Relaxed structures from a DFT study of the Al vacancy at the threading mixed (a+c) dislocation in AlN (P63mc)

They can include metastable forms and reference structures, such as a clean host or a free molecule. Learned potentials proposed many of the starting structures, and made any amorphous part.

The defect in the dipole's cell (Al335N336, charge +1), relaxed in r2SCAN:
671
Lattice="18.421 -18.8895 1.8583 18.7425 18.8895 -2.6399 0 0 9.9566" pbc="T T T"
N 21.33 8.977 -1.494
N 16.705 11.74 -1.468
N 22.896 11.652 -1.53
N 19.831 11.694 -1.418
N 15.278 14.506 -1.373
Al 27.561 7.212 -1.317
N 18.45 14.418 -1.258
N 21.544 14.374 -1.285
Al 25.959 9.847 -1.232
Al 13.504 9.931 -1.137
Al 15.126 7.196 -0.984
Al 24.474 7.209 -1.004
Al 22.889 9.871 -0.968
Al 24.464 12.519 -1.008
N 20.366 17.096 -0.999
N 17.279 17.151 -0.998
Al 26.174 4.596 -0.897
Al 18.281 7.209 -0.859
Al 21.397 7.198 -0.866
Al 16.662 9.915 -0.93
Al 19.797 9.892 -0.873
Al 15.135 12.652 -0.935
Al 16.863 4.51 -0.775
Al 23.101 4.517 -0.769
Al 18.297 12.597 -0.795
Al 21.405 12.568 -0.816
Al 34.462 1.002 -0.711
Al 20 4.514 -0.729
N 31.592 4.708 -0.726
Al 31.393 1.262 -0.608
Al 24.9 1.857 -0.572
Al 27.961 2.068 -0.593
Al 16.934 15.33 -0.623
Al 20.053 15.282 -0.591
Al 29.579 -0.518 -0.471
Al 18.709 1.817 -0.549
Al 21.807 1.818 -0.548
Al 23.608 -0.878 -0.331
Al 26.682 -0.801 -0.322
Al 33.151 3.768 -0.321
Al 18.881 18.008 -0.312
Al 25.469 -3.568 -0.068
Al 9.436 0.455 -0.075
N 30.403 -4.287 0.017
Al 6.536 0.779 0.039
Al 3.472 0.869 0.032
N 7.071 4.409 -0.031
Al 27.192 -6.258 0.212
Al 13.18 -3.676 0.229
Al 28.668 -3.459 0.173
N 8.828 7.09 0.305
Al 5.398 3.537 0.362
N 10.368 4.265 0.482
N 10.406 9.904 0.474
Al 30.36 -6.145 0.57
N 8.713 -4.665 0.633
Al 8.602 3.429 0.588
N 27.484 7.227 0.565
Al 11.766 -6.36 0.703
Al 7.179 6.2 0.69
N 11.97 7.106 0.665
N 25.916 9.873 0.654
N 7.179 -7.288 0.811
N 29.191 4.568 0.789
N 13.526 9.935 0.781
N 32.615 -1.584 0.908
N 15.142 7.184 0.93
N 24.451 7.208 0.883
N 22.866 9.884 0.924
N 24.415 12.556 0.88
Al 10.263 -9.006 0.996
Al 10.267 -3.866 0.992
N 13.697 4.405 0.978
N 26.112 4.572 0.984
Al 10.36 6.115 1.047
Al 29.065 6.429 1.016
N 18.293 7.202 1.045
N 21.397 7.194 1.031
N 16.673 9.918 0.978
N 19.792 9.899 1.028
N 15.152 12.666 0.976
Al 32.194 -3.413 1.087
N 16.884 4.489 1.134
N 23.101 4.501 1.128
Al 27.49 9.009 1.086
N 18.285 12.616 1.108
N 21.373 12.593 1.08
Al 8.744 -6.408 1.212
N 5.813 -4.581 1.168
N 34.496 1.025 1.187
N 20.016 4.499 1.173
Al 11.94 8.96 1.21
N 29.564 -0.741 1.33
N 31.446 1.322 1.289
N 12.511 1.607 1.335
N 15.627 1.759 1.33
N 24.943 1.826 1.329
N 28.019 2.006 1.292
N 20.003 15.316 1.311
N 16.893 15.353 1.284
N 18.734 1.797 1.354
N 21.837 1.798 1.354
Al 13.568 6.251 1.432
Al 26.013 6.363 1.426
Al 24.423 8.989 1.422
Al 13.519 11.769 1.373
N 7.784 -1.967 1.493
Al 15.085 9.013 1.474
N 4.708 -1.839 1.592
N 11.32 -1.33 1.631
N 14.363 -0.995 1.638
N 17.456 -0.919 1.582
N 20.546 -0.91 1.562
N 23.63 -0.9 1.568
N 26.69 -0.841 1.574
Al 34.238 -0.804 1.56
Al 12.179 3.433 1.554
Al 27.653 3.792 1.607
N 33.255 3.804 1.562
Al 16.734 6.309 1.62
Al 22.959 6.305 1.61
Al 18.233 9.008 1.603
Al 21.346 8.987 1.587
Al 16.693 11.72 1.601
Al 22.912 11.653 1.559
N 18.827 18.049 1.588
N 22.28 -14.394 1.678
N 19.133 -14.347 1.663
Al 7.374 -3.747 1.726
Al 31.248 -0.513 1.748
Al 15.346 3.579 1.735
Al 24.666 3.638 1.749
Al 19.865 6.307 1.672
Al 19.829 11.684 1.66
Al 15.252 14.445 1.683
N 16.019 -14.282 1.756
N 20.896 -11.695 1.833
N 19.253 -3.616 1.762
N 22.356 -3.619 1.758
N 25.488 -3.596 1.842
N 9.411 0.484 1.788
Al 18.484 3.61 1.807
Al 21.591 3.608 1.808
Al 18.43 14.389 1.813
Al 21.531 14.355 1.797
Al 18.81 -17.974 1.894
N 17.784 -11.653 1.894
N 24.057 -11.746 1.916
N 19.411 -8.998 1.926
N 22.536 -9.027 1.923
N 17.838 -6.311 1.945
N 20.937 -6.321 1.874
N 24.065 -6.326 1.931
N 16.181 -3.631 1.861
N 6.545 0.816 1.929
N 3.491 0.895 1.931
Al 33.066 2 1.909
N 30.072 3.967 1.92
Al 4.382 -3.648 1.974
Al 14.141 0.834 2.018
Al 17.221 0.897 2.01
Al 20.316 0.904 2.011
Al 23.424 0.917 2.001
Al 26.57 0.988 1.967
Al 29.81 2.041 1.955
N 14.692 -11.617 2.13
N 16.318 -8.985 2.083
N 25.686 -9.041 2.062
N 27.212 -6.285 2.122
N 13.154 -3.752 2.096
N 28.663 -3.53 2.077
Al 17.258 17.111 2.068
Al 20.341 17.07 2.075
Al 20.676 -15.296 2.163
Al 17.558 -15.249 2.2
N 14.777 -6.332 2.165
Al 19.033 -1.804 2.225
Al 22.12 -1.802 2.217
Al 25.211 -1.767 2.245
Al 28.301 -1.675 2.235
Al 11.172 0.523 2.177
Al 15.958 -1.822 2.287
Al 9.482 -1.486 2.331
Al 6.329 -1.018 2.268
Al 3.223 -0.926 2.312
N 5.419 3.572 2.27
Al 19.327 -12.587 2.387
Al 22.443 -12.624 2.394
N 13.255 -8.951 2.412
Al 17.744 -4.508 2.449
Al 20.821 -4.511 2.386
Al 23.94 -4.504 2.425
Al 12.904 -1.962 2.393
Al 31.774 4.602 2.385
Al 16.251 -12.542 2.519
Al 20.964 -9.91 2.483
Al 24.091 -9.942 2.548
Al 19.399 -7.205 2.506
Al 22.502 -7.219 2.494
N 30.405 -6.152 2.49
N 8.608 3.432 2.476
Al 17.876 -9.886 2.564
Al 25.64 -7.215 2.615
N 11.711 -6.329 2.582
Al 14.722 -4.544 2.644
Al 27.106 -4.448 2.586
Al 8.18 1.591 2.638
Al 5.093 1.741 2.632
Al 2.009 1.801 2.615
N 7.208 6.222 2.6
N 11.689 -11.545 2.66
Al 16.337 -7.206 2.664
Al 27.24 -9.96 2.757
Al 14.811 -9.864 2.815
N 10.139 -3.651 2.764
Al 13.206 -12.532 2.869
N 10.201 -8.976 2.874
Al 28.797 -7.138 2.882
N 28.988 6.388 2.89
Al 13.296 -7.19 2.99
N 32.151 -3.435 2.976
Al 7.078 4.37 3.031
N 10.419 6.12 2.971
N 27.437 8.977 2.974
N 8.685 -6.352 3.09
Al 11.701 -4.54 3.097
Al 30.402 -4.317 3.073
N 11.976 8.953 3.127
Al 11.791 -9.818 3.257
N 13.596 6.238 3.343
N 25.968 6.328 3.314
N 24.385 8.968 3.312
N 13.545 11.783 3.291
N 12.156 3.448 3.445
Al 8.8 7.077 3.365
N 15.102 9.013 3.386
N 22.894 11.656 3.449
Al 10.261 -7.229 3.458
N 34.184 -0.77 3.458
N 27.661 3.8 3.505
N 16.731 6.296 3.526
N 22.925 6.278 3.507
N 18.231 9.007 3.507
N 21.327 8.978 3.484
Al 10.379 9.897 3.535
N 16.704 11.741 3.511
N 7.274 -3.66 3.593
N 31.219 -0.57 3.64
N 15.325 3.561 3.642
N 24.641 3.609 3.646
Al 10.432 4.297 3.575
Al 29.277 4.684 3.564
N 19.844 6.29 3.574
N 19.83 11.695 3.561
N 15.282 14.507 3.602
N 18.455 3.587 3.712
N 21.558 3.58 3.709
Al 11.954 7.117 3.725
Al 27.524 7.253 3.676
Al 25.95 9.861 3.748
N 18.451 14.419 3.719
N 21.544 14.376 3.693
N 18.833 -17.95 3.795
Al 8.83 -4.614 3.751
N 33.052 2.019 3.799
Al 13.503 9.931 3.841
Al 7.224 -7.256 3.908
N 4.314 -3.603 3.867
Al 32.612 -1.7 3.931
N 14.116 0.802 3.915
N 17.189 0.866 3.91
N 20.283 0.875 3.914
N 23.395 0.889 3.904
N 26.556 0.987 3.873
N 29.848 1.934 3.924
Al 13.674 4.448 4.039
Al 15.126 7.196 3.995
Al 24.459 7.218 3.975
Al 16.662 9.916 4.048
Al 22.884 9.875 4.011
Al 24.461 12.524 3.971
Al 15.136 12.651 4.045
N 20.364 17.097 3.978
N 17.276 17.154 3.974
N 20.697 -15.269 4.067
N 17.589 -15.222 4.098
N 18.997 -1.834 4.125
N 22.092 -1.828 4.12
N 25.194 -1.788 4.15
N 28.245 -1.718 4.139
N 11.156 0.556 4.053
Al 26.128 4.618 4.105
Al 18.28 7.209 4.119
Al 21.391 7.2 4.113
Al 19.795 9.893 4.106
N 15.92 -1.859 4.184
N 9.424 -1.38 4.234
N 6.27 -0.964 4.171
N 3.166 -0.882 4.213
Al 16.862 4.51 4.203
Al 23.086 4.52 4.212
Al 18.297 12.598 4.183
Al 21.403 12.57 4.162
N 19.333 -12.564 4.285
N 22.458 -12.598 4.297
Al 5.827 -4.596 4.265
N 17.705 -4.533 4.344
N 20.796 -4.529 4.287
N 23.931 -4.519 4.334
N 12.885 -2.016 4.273
Al 34.511 0.971 4.271
Al 31.53 1.113 4.258
Al 27.97 2.122 4.333
Al 19.996 4.514 4.25
N 31.617 4.534 4.315
N 16.252 -12.509 4.405
N 20.962 -9.899 4.383
N 19.377 -7.21 4.403
N 22.497 -7.222 4.399
Al 12.511 1.673 4.405
Al 15.609 1.79 4.404
Al 18.71 1.816 4.429
Al 21.812 1.816 4.427
Al 24.914 1.858 4.388
Al 16.939 15.33 4.358
Al 20.054 15.283 4.388
Al 17.358 -17.038 4.498
N 17.86 -9.875 4.457
N 24.103 -9.933 4.456
N 25.652 -7.221 4.529
N 14.661 -4.578 4.529
N 27.105 -4.471 4.504
N 8.131 1.653 4.531
N 1.965 1.841 4.515
N 5.052 1.787 4.532
N 16.296 -7.216 4.554
Al 7.731 -2.037 4.592
Al 20.523 -0.892 4.64
Al 23.609 -0.878 4.648
Al 29.635 -0.706 4.556
Al 33.3 3.725 4.628
Al 19.187 -14.374 4.739
Al 22.307 -14.421 4.75
N 27.27 -9.964 4.675
N 14.779 -9.861 4.701
Al 4.678 -1.868 4.668
Al 11.29 -1.209 4.726
Al 14.348 -0.951 4.715
Al 17.438 -0.895 4.66
Al 26.68 -0.79 4.653
Al 18.882 18.009 4.669
Al 16.116 -14.305 4.821
N 13.191 -12.49 4.766
N 28.83 -7.147 4.803
Al 19.239 -3.599 4.84
Al 22.333 -3.603 4.831
Al 20.916 -11.705 4.909
N 13.237 -7.218 4.874
Al 16.18 -3.605 4.947
Al 25.46 -3.569 4.91
Al 9.436 0.456 4.902
N 7.074 4.41 4.948
Al 24.055 -11.757 4.984
Al 17.828 -11.666 4.977
Al 19.425 -8.996 5.006
Al 22.531 -9.025 4.996
Al 17.846 -6.298 5.028
Al 20.93 -6.309 4.95
Al 24.046 -6.314 5.002
N 11.616 -4.621 4.966
N 30.384 -4.296 4.975
Al 6.537 0.779 5.017
Al 3.477 0.867 5.011
N 11.737 -9.841 5.134
Al 25.666 -9.042 5.13
Al 28.637 -3.537 5.14
Al 14.776 -11.642 5.21
Al 16.353 -8.983 5.168
Al 27.182 -6.273 5.193
Al 13.18 -3.675 5.208
N 10.201 -7.266 5.337
Al 14.801 -6.311 5.261
Al 30.601 3.183 5.299
Al 5.402 3.537 5.341
N 8.829 7.092 5.283
Al 13.315 -8.961 5.512
Al 30.36 -6.147 5.546
N 10.369 4.266 5.461
N 10.408 9.908 5.452
N 8.712 -4.658 5.613
Al 8.604 3.43 5.567
N 11.971 7.107 5.644
N 27.502 7.214 5.557
N 25.922 9.867 5.634
Al 11.799 -11.562 5.75
Al 11.766 -6.357 5.682
N 29.193 4.538 5.715
Al 7.181 6.201 5.669
N 7.174 -7.278 5.79
N 13.526 9.937 5.759
N 32.607 -1.579 5.85
N 15.143 7.185 5.908
N 24.462 7.198 5.863
N 22.87 9.881 5.903
N 24.417 12.554 5.859
Al 10.258 -8.996 5.975
Al 10.267 -3.86 5.975
N 13.697 4.405 5.956
N 26.167 4.545 5.993
Al 10.361 6.116 6.026
Al 29.084 6.411 6.018
N 18.294 7.202 6.024
N 21.401 7.193 6.01
N 16.673 9.92 5.957
N 19.793 9.899 6.006
N 15.153 12.672 5.955
N 5.812 -4.577 6.147
Al 32.212 -3.422 6.071
N 16.885 4.489 6.112
N 23.109 4.501 6.107
Al 27.497 9.002 6.071
N 18.286 12.618 6.087
N 21.375 12.592 6.059
Al 8.742 -6.402 6.191
N 34.465 1.032 6.178
N 31.387 1.44 6.161
N 27.973 1.974 6.218
N 20.019 4.499 6.152
Al 11.941 8.962 6.188
N 12.511 1.606 6.314
N 15.626 1.759 6.308
N 18.733 1.797 6.332
N 21.832 1.798 6.329
N 24.921 1.825 6.289
N 20.005 15.318 6.29
N 16.897 15.36 6.264
N 17.317 -16.999 6.397
N 29.577 -0.568 6.372
Al 13.568 6.252 6.41
Al 26.026 6.348 6.413
Al 24.427 8.983 6.401
Al 13.522 11.772 6.353
N 7.783 -1.964 6.472
N 20.546 -0.909 6.541
N 23.632 -0.897 6.548
N 26.692 -0.825 6.545
Al 34.249 -0.806 6.55
Al 12.179 3.433 6.532
N 33.268 3.816 6.521
Al 15.086 9.014 6.453
Al 22.913 11.651 6.537
N 19.153 -14.345 6.639
N 4.707 -1.837 6.57
N 11.318 -1.333 6.609
N 14.361 -0.996 6.617
N 17.456 -0.919 6.561
Al 16.735 6.309 6.598
Al 22.964 6.304 6.591
Al 18.234 9.008 6.581
Al 21.347 8.986 6.566
Al 16.693 11.723 6.58
Al 19.83 11.685 6.639
N 18.833 18.052 6.566
N 22.287 -14.393 6.656
N 16.074 -14.274 6.713
Al 7.373 -3.744 6.705
N 19.253 -3.616 6.741
N 22.358 -3.619 6.737
Al 15.346 3.579 6.713
Al 24.679 3.636 6.725
Al 27.725 3.758 6.677
Al 19.867 6.307 6.651
Al 15.254 14.456 6.668
N 20.902 -11.693 6.811
N 16.18 -3.633 6.84
N 25.493 -3.59 6.819
Al 31.35 -0.524 6.769
N 9.411 0.486 6.766
Al 18.485 3.61 6.785
Al 21.596 3.609 6.787
Al 18.431 14.391 6.793
Al 21.532 14.355 6.776
Al 18.826 -17.981 6.874
N 17.794 -11.652 6.871
N 24.06 -11.744 6.894
N 19.413 -8.997 6.903
N 22.538 -9.025 6.902
N 17.838 -6.313 6.923
N 20.938 -6.32 6.852
N 24.068 -6.324 6.908
N 6.544 0.817 6.907
N 3.489 0.896 6.91
Al 33.039 2.027 6.926
N 30.175 3.988 6.889
N 25.688 -9.037 7.042
Al 4.381 -3.645 6.953
N 28.671 -3.499 7.025
Al 14.141 0.833 6.997
Al 17.22 0.897 6.988
Al 20.313 0.905 6.989
Al 23.41 0.919 6.981
Al 26.499 0.994 6.959
Al 29.517 1.255 6.962
Al 20.688 -15.296 7.143
N 14.705 -11.638 7.096
N 16.318 -8.991 7.059
N 14.776 -6.337 7.144
N 27.217 -6.272 7.103
N 13.154 -3.755 7.075
Al 17.265 17.121 7.056
Al 20.344 17.072 7.055
Al 17.596 -15.253 7.175
Al 19.033 -1.804 7.203
Al 22.121 -1.802 7.196
Al 25.211 -1.765 7.227
Al 28.275 -1.674 7.224
Al 6.328 -1.016 7.247
Al 11.172 0.523 7.155
N 5.419 3.573 7.249
Al 15.958 -1.823 7.266
Al 9.479 -1.479 7.308
Al 3.223 -0.926 7.291
Al 19.337 -12.585 7.366
Al 22.447 -12.622 7.372
N 13.258 -8.966 7.393
Al 17.745 -4.509 7.427
Al 20.822 -4.51 7.364
Al 23.944 -4.502 7.404
Al 12.903 -1.965 7.372
Al 31.86 4.721 7.409
Al 16.272 -12.542 7.5
Al 17.88 -9.885 7.542
Al 20.966 -9.909 7.461
Al 24.093 -9.939 7.527
Al 19.4 -7.204 7.485
Al 22.504 -7.217 7.472
N 30.408 -6.14 7.471
N 8.609 3.432 7.455
N 11.694 -11.586 7.616
Al 16.338 -7.21 7.642
Al 25.644 -7.209 7.596
N 11.714 -6.336 7.56
Al 14.721 -4.547 7.623
Al 27.117 -4.433 7.573
Al 8.179 1.592 7.617
Al 5.092 1.742 7.611
Al 2.005 1.801 7.595
N 7.209 6.222 7.579
Al 27.242 -9.957 7.736
N 10.141 -3.657 7.747
Al 13.23 -12.54 7.827
Al 14.817 -9.875 7.791
N 10.209 -8.991 7.852
Al 28.8 -7.133 7.862
N 32.158 -3.421 7.95
N 10.419 6.121 7.949
N 29.038 6.292 7.893
Al 13.296 -7.201 7.969
Al 7.077 4.371 8.01
N 27.45 8.953 7.954
N 8.689 -6.36 8.069
Al 11.702 -4.547 8.076
Al 30.432 -4.312 8.078
N 11.976 8.953 8.105
Al 11.796 -9.848 8.232
N 13.596 6.238 8.322
N 25.984 6.312 8.289
Al 8.8 7.078 8.343
N 24.391 8.96 8.289
N 13.546 11.782 8.269
Al 10.265 -7.24 8.435
N 34.202 -0.758 8.44
N 12.156 3.449 8.423
N 15.103 9.013 8.364
N 27.764 3.765 8.539
N 16.733 6.296 8.504
N 22.933 6.276 8.486
N 18.232 9.007 8.485
Al 10.38 9.899 8.513
N 7.275 -3.663 8.571
N 31.298 -0.504 8.612
N 15.326 3.561 8.62
N 24.66 3.602 8.617
Al 10.432 4.297 8.553
N 19.847 6.29 8.552
Al 8.83 -4.62 8.728
N 18.457 3.587 8.69
N 21.565 3.581 8.688
Al 11.954 7.117 8.704
N 18.825 -17.949 8.775
N 4.316 -3.603 8.846
N 29.571 1.364 8.82
N 32.971 2.059 8.797
Al 29.513 4.571 8.784
Al 7.227 -7.261 8.886
N 14.116 0.802 8.893
N 17.189 0.867 8.888
N 20.28 0.877 8.892
N 23.383 0.891 8.885
N 26.505 0.986 8.866
N 20.697 -15.268 9.047
Al 32.626 -1.651 8.966
N 11.156 0.556 9.031
Al 13.674 4.448 9.017
N 17.588 -15.22 9.075
N 18.997 -1.833 9.103
N 22.091 -1.829 9.098
N 25.188 -1.792 9.127
N 28.245 -1.691 9.081
N 6.27 -0.964 9.149
Al 5.828 -4.598 9.243
N 15.92 -1.858 9.162
N 9.424 -1.379 9.211
N 3.168 -0.881 9.191
N 19.337 -12.564 9.263
N 22.459 -12.598 9.276
N 17.707 -4.531 9.321
N 20.798 -4.528 9.265
N 23.936 -4.519 9.312
N 12.885 -2.017 9.251
N 16.262 -12.507 9.388
N 17.864 -9.872 9.435
N 20.964 -9.898 9.361
N 24.106 -9.93 9.435
N 19.379 -7.209 9.382
N 22.499 -7.221 9.377
Al 12.511 1.673 9.384
Al 15.609 1.79 9.382
Al 17.348 -17.034 9.482
N 16.301 -7.21 9.531
N 25.658 -7.214 9.508
N 14.662 -4.578 9.507
N 27.132 -4.448 9.487
N 8.131 1.653 9.509
N 1.957 1.841 9.493
N 5.05 1.787 9.51
Al 7.732 -2.038 9.57
Al 4.679 -1.868 9.647
Al 17.438 -0.894 9.638
Al 20.523 -0.891 9.618
Al 19.185 -14.374 9.721
Al 22.307 -14.42 9.729
N 13.228 -12.413 9.685
N 27.271 -9.963 9.653
N 14.793 -9.843 9.676
Al 11.29 -1.209 9.704
Al 14.348 -0.951 9.693
Al 16.122 -14.301 9.825
N 28.835 -7.145 9.78
Al 19.24 -3.598 9.819
Al 22.337 -3.602 9.809
Al 20.918 -11.705 9.888
N 13.238 -7.221 9.852
Al 20.932 -6.309 9.929
N 11.618 -4.625 9.945
Al 16.181 -3.604 9.924
Al 24.056 -11.756 9.962
Al 17.835 -11.663 9.958
Al 19.428 -8.994 9.984
Al 22.533 -9.024 9.975
Al 17.848 -6.295 10.006
Al 24.049 -6.313 9.981
N 11.739 -9.859 10.11
Al 16.361 -8.973 10.148
Al 25.669 -9.038 10.108
Al 14.796 -11.614 10.196
Al 14.802 -6.311 10.238
N 10.204 -7.274 10.314
Al 13.314 -8.964 10.486
Al 11.811 -11.581 10.743
N 17.293 -16.994 11.373
